Relaxed structures: P4/mbm Nb3Si2(100) on R-3c Ba3W2O9(11-23)

5 cells of Nb3Si2(100) on 1 of Ba3W2O9(11-23), with [011] along [01-1-1]; the film is strained by +3.8% and −1.9% in the plane and −0.4% along its normal. The learned potential PET-MAD placed the film on the substrate, for up to three pairs of terminations. DFT then relaxed up to 6 Å on each side of the interface, with the rest of the substrate held and the rest of the film rigid, and the same atoms of each slab alone.

The interface (36 Ba, 60 Nb, 108 O, 40 Si and 24 W atoms), relaxed in r2SCAN+rVV10:
268
Lattice="7.4355 0 0 -0.5753 16.0933 0 0 0 50.4" pbc="T T F"
O 3.877 14.626 7.615
O 1.088 14.012 8.486
W 2.544 15.011 8.717
O 2.795 0.661 8.832
O 3.672 3.433 8.896
O 4.86 6.156 9.091
Ba 5.936 13.717 9.155
O -0.318 11.528 9.315
O 4.727 10.418 9.713
Ba 1.237 2.838 10.026
W 4.267 4.713 9.969
O 0.395 9.067 10.041
O 7.195 0.211 10.097
O 2.369 5.433 10.2
Ba 3.358 8.235 10.279
O 3.258 14.51 10.289
W 6.401 10.197 10.434
O 5.875 3.955 10.483
Ba 1.838 12.053 10.647
Ba 4.689 1.318 10.784
Ba 7 6.663 10.819
O 5.688 8.723 11.495
O 3.372 3.56 11.619
O 0.39 14.213 11.622
O 2.017 0.727 11.733
O 4.351 5.903 11.746
W -0.159 15.944 11.747
O 6.909 11.175 11.889
O 0.88 4.427 12.256
W 2.47 5.317 12.265
O 1.944 7.062 12.335
O 6.988 1.618 12.432
O 2.905 9.931 12.361
O 4.106 12.485 12.439
O 5.44 15.367 12.402
Ba 5.589 3.981 13.388
O 4.508 1.24 13.483
W 3.611 11.142 13.527
O 6.708 6.639 13.571
Ba 0.4 9.363 13.55
O 1.713 11.994 13.637
Ba 2.697 14.683 13.551
O 0.011 15.846 13.848
Ba 6.447 13.122 13.883
W 6.114 0.565 14.004
Ba 1.824 2.372 14.032
O 3.057 5.018 13.955
Ba 4.181 7.733 14.076
O 5.177 10.406 14.055
O 6.742 1.835 15.13
O 2.722 10.131 15.119
O 3.723 12.479 15.119
O 5.044 15.319 15.121
O 0.4 4.629 15.229
W -0.087 6.376 15.244
O 1.504 7.246 15.22
O 0.222 11.036 15.727
W 1.813 11.905 15.704
O 1.326 13.652 15.718
O 2.994 0.354 15.817
O 4.117 2.962 15.826
O 5.439 5.803 15.828
O 6.44 8.151 15.828
W 3.63 1.622 16.947
Ba 2.722 5.148 16.904
O 3.939 7.838 16.873
Ba 4.986 10.553 16.871
Ba -0.118 15.929 16.904
O 1.721 2.436 17.034
O 6.137 13.223 16.972
O 0.005 6.337 17.319
Ba 6.439 3.625 17.45
W 5.531 7.151 17.407
Ba 1.269 8.937 17.45
O 2.449 11.643 17.382
O 5.222 0.935 17.481
Ba 3.6 14.313 17.483
O 2.722 0.622 18.525
O 3.723 2.97 18.525
O 5.044 5.811 18.527
O 6.167 8.419 18.536
O -0.176 11.214 18.635
W 6.773 12.961 18.65
O 0.929 13.831 18.626
O 0.222 1.527 19.133
W 1.813 2.397 19.11
O 1.326 4.144 19.124
O 2.419 6.938 19.223
O 3.542 9.547 19.233
O 4.863 12.387 19.234
O 5.864 14.736 19.234
Ba 4.986 1.044 20.277
Ba -0.118 6.42 20.31
Ba 2.147 11.733 20.31
O 3.364 14.422 20.279
O 6.137 3.715 20.378
W 3.055 8.206 20.353
O 1.145 9.021 20.44
O 6.865 12.921 20.725
O 2.449 2.134 20.788
W 4.956 13.736 20.813
Ba 3.6 4.805 20.889
O 4.647 7.519 20.887
Ba 5.864 10.209 20.856
Ba 0.693 15.522 20.856
O 2.147 7.206 21.931
O 3.148 9.555 21.931
O 4.469 12.395 21.933
O 5.592 15.004 21.942
O 7.26 1.705 22.041
O 0.929 4.322 22.032
W 6.773 3.452 22.056
O 7.082 8.111 22.539
W 1.238 8.981 22.516
O 0.751 10.728 22.53
O 3.542 0.038 22.638
O 4.863 2.879 22.64
O 5.864 5.227 22.64
O 1.844 13.523 22.629
Ba 2.193 2.181 23.625
Ba 4.484 7.639 23.611
O 3.423 5.035 23.747
Ba 6.749 12.992 23.685
W 2.524 14.77 23.748
O 5.571 10.28 23.78
O 0.583 15.618 23.817
O 6.846 3.434 24.13
O 1.88 8.683 24.187
Ba 5.866 0.792 24.31
W 4.994 4.263 24.287
Ba 0.779 5.934 24.326
Ba 3.004 11.37 24.329
O 4.091 14.039 24.253
O 4.323 2.918 25.267
O 1.539 13.762 25.267
O 2.634 16.088 25.301
O 5.642 5.494 25.447
O 6.711 8.286 25.53
W 6.138 10.011 25.476
O 0.284 10.919 25.472
W 0.631 15.555 25.848
O 0.847 1.229 25.91
O 6.428 14.77 25.915
O 4.278 9.461 26.003
O 5.262 11.805 26.112
O 1.499 4.425 26.468
Ba 3.812 14.102 27.03
O 2.786 6.824 27.142
O 2.76 11.479 27.142
O 5.717 1.398 27.167
Ba 1.498 9.006 27.203
Ba 3.053 1.781 27.477
O 1.298 15.198 27.471
O 6.24 9.992 27.593
Ba 0.053 12.688 27.579
O 4.089 4.574 27.736
W 4.385 10.782 27.706
Ba 6.733 3.789 27.786
Ba 5.279 7.317 27.848
W 2.405 5.191 27.876
O 3.795 9.375 28.617
O 0.618 5.965 28.654
W 6.066 0.655 28.775
O 6.209 14.97 28.801
O 1.877 3.511 28.922
O 4.838 12.089 28.891
O 3.733 15.931 28.868
O 0.064 1.528 29.486
Si 4.829 2.338 30.422
Si 3.405 5.58 30.448
Si 1.788 8.691 30.538
Si 6.089 14.802 30.515
Nb 0.911 6.289 30.63
Si 0.233 11.813 30.585
Nb 2.389 3.018 30.813
Nb 5.207 12.445 30.971
Nb 3.612 15.764 30.952
Nb 6.824 9.38 31.058
Nb 6.952 1.274 31.734
Nb 5.247 4.466 31.912
Si 6.232 7.009 31.945
Si 2.047 0.591 31.992
Si 0.345 3.936 31.988
Nb 3.703 7.7 31.96
Nb 2.147 10.894 32.002
Si 3.084 13.437 32.018
Nb 0.555 14.07 31.973
Si 4.647 10.199 32.054
Nb 4.249 1.752 32.942
Nb 2.587 5.031 32.928
Nb 0.992 8.235 33.015
Nb 6.882 11.38 33.048
Nb 5.254 14.632 33.021
Si 6.416 2.971 33.772
Si 4.812 6.217 33.811
Si -0.005 15.905 33.774
Si 3.209 9.422 33.856
Si 1.636 12.648 33.854
Nb 1.505 2.362 34.113
Nb -0.1 5.579 34.117
Nb 5.731 8.756 34.197
Nb 4.147 11.978 34.19
Nb 2.538 15.231 34.164
Nb 6.031 0.728 35.18
Nb 4.446 3.948 35.165
Nb 2.831 7.161 35.191
Nb 1.238 10.391 35.216
Nb -0.363 13.612 35.191
Si 3.484 1.385 35.45
Si 1.892 4.595 35.441
Si 0.289 7.803 35.484
Si 6.12 11.013 35.497
Si 4.515 14.239 35.479
Nb 1.317 0.173 36.328
Nb 7.15 3.392 36.328
Nb 5.548 6.61 36.328
Nb 3.946 9.829 36.328
Nb 2.343 13.048 36.328
Si 4.964 2.209 37.181
Si 3.362 5.428 37.181
Si 1.76 8.647 37.181
Si 0.158 11.865 37.181
Si 5.991 15.084 37.181
Nb 2.422 2.844 37.476
Nb 0.82 6.062 37.476
Nb 6.653 9.281 37.476
Nb 5.051 12.5 37.476
Nb 3.449 15.718 37.476
Nb 6.962 1.252 38.477
Nb 5.36 4.47 38.477
Nb 3.758 7.689 38.477
Nb 2.156 10.908 38.477
Nb 0.554 14.126 38.477
Si 2.06 0.599 38.817
Si 0.458 3.818 38.817
Si 6.291 7.037 38.817
Si 4.689 10.255 38.817
Si 3.087 13.474 38.817
Nb 4.212 1.777 39.685
Nb 2.61 4.996 39.685
Nb 1.008 8.214 39.685
Nb 6.841 11.433 39.685
Nb 5.239 14.652 39.685
Si 6.388 2.966 40.428
Si 4.786 6.185 40.428
Si 3.183 9.403 40.428
Si 1.581 12.622 40.428
Si -0.021 15.841 40.428
Nb 1.494 2.327 40.897
Nb -0.108 5.545 40.897
Nb 5.725 8.764 40.897
Nb 4.123 11.982 40.897
Nb 2.521 15.201 40.897
Nb 6.018 0.72 41.683
Nb 4.416 3.939 41.683
Nb 2.814 7.158 41.683
Nb 1.212 10.376 41.683
Nb -0.39 13.595 41.683
Si 3.539 1.407 42.325
Si 1.937 4.626 42.325
Si 0.335 7.844 42.325
Si 6.168 11.063 42.325
Si 4.566 14.282 42.325
Nb 1.291 0.127 42.772
Nb 7.124 3.346 42.772
Nb 5.522 6.565 42.772
Nb 3.92 9.783 42.772
Nb 2.318 13.002 42.772

The strained slab of P4/mbm Nb3Si2(100) alone (60 Nb and 40 Si atoms), relaxed in r2SCAN+rVV10:
100
Lattice="7.4355 0 0 -0.5753 16.0933 0 0 0 25.6" pbc="T T F"
Si 4.916 2.116 6.625
Si 3.314 5.335 6.625
Si 1.712 8.554 6.625
Si 0.11 11.772 6.625
Si 5.943 14.991 6.625
Nb 2.555 2.88 7.186
Nb 0.953 6.098 7.186
Nb 6.786 9.317 7.186
Nb 5.184 12.536 7.186
Nb 3.582 15.754 7.186
Si 1.952 0.506 8.142
Nb 6.871 1.168 8.073
Si 0.35 3.725 8.142
Nb 5.269 4.386 8.073
Si 6.184 6.944 8.142
Nb 3.667 7.605 8.073
Si 4.581 10.162 8.142
Nb 2.065 10.824 8.073
Si 2.979 13.381 8.142
Nb 0.462 14.042 8.073
Nb 4.172 1.704 9.175
Nb 2.57 4.923 9.175
Nb 0.968 8.141 9.175
Nb 6.801 11.36 9.175
Nb 5.199 14.579 9.175
Si 6.377 2.923 9.972
Si 4.775 6.142 9.972
Si 3.173 9.361 9.972
Si 1.571 12.579 9.972
Si -0.031 15.798 9.972
Nb 1.452 2.261 10.338
Nb -0.15 5.48 10.338
Nb 5.683 8.698 10.338
Nb 4.081 11.917 10.338
Nb 2.479 15.136 10.338
Nb 6.001 0.658 11.361
Nb 4.399 3.877 11.361
Nb 2.797 7.096 11.361
Nb 1.195 10.314 11.361
Nb -0.407 13.533 11.361
Si 3.444 1.291 11.645
Si 1.842 4.51 11.645
Si 0.24 7.729 11.645
Si 6.073 10.947 11.645
Si 4.471 14.166 11.645
Nb 1.27 0.097 12.502
Nb 7.103 3.315 12.502
Nb 5.501 6.534 12.502
Nb 3.899 9.752 12.502
Nb 2.297 12.971 12.502
Si 4.917 2.133 13.354
Si 3.315 5.352 13.354
Si 1.713 8.57 13.354
Si 0.111 11.789 13.354
Si 5.944 15.008 13.354
Nb 2.375 2.767 13.649
Nb 0.773 5.986 13.649
Nb 6.606 9.205 13.649
Nb 5.004 12.423 13.649
Nb 3.402 15.642 13.649
Nb 6.916 1.175 14.651
Nb 5.313 4.394 14.651
Nb 3.711 7.612 14.651
Nb 2.109 10.831 14.651
Nb 0.507 14.05 14.651
Si 2.013 0.523 14.991
Si 0.411 3.742 14.991
Si 6.245 6.96 14.991
Si 4.643 10.179 14.991
Si 3.04 13.398 14.991
Nb 4.165 1.701 15.858
Nb 2.563 4.919 15.858
Nb 0.961 8.138 15.858
Nb 6.795 11.357 15.858
Nb 5.192 14.575 15.858
Si 6.341 2.89 16.601
Si 4.739 6.108 16.601
Si 3.136 9.327 16.601
Si 1.534 12.546 16.601
Si -0.068 15.764 16.601
Nb 1.447 2.25 17.071
Nb -0.155 5.469 17.071
Nb 5.679 8.687 17.071
Nb 4.076 11.906 17.071
Nb 2.474 15.125 17.071
Nb 5.972 0.644 17.856
Nb 4.369 3.862 17.856
Nb 2.767 7.081 17.856
Nb 1.165 10.3 17.856
Nb -0.437 13.518 17.856
Si 3.493 1.331 18.498
Si 1.89 4.549 18.498
Si 0.288 7.768 18.498
Si 6.122 10.987 18.498
Si 4.52 14.205 18.498
Nb 1.244 0.051 18.946
Nb 7.078 3.269 18.946
Nb 5.475 6.488 18.946
Nb 3.873 9.707 18.946
Nb 2.271 12.925 18.946
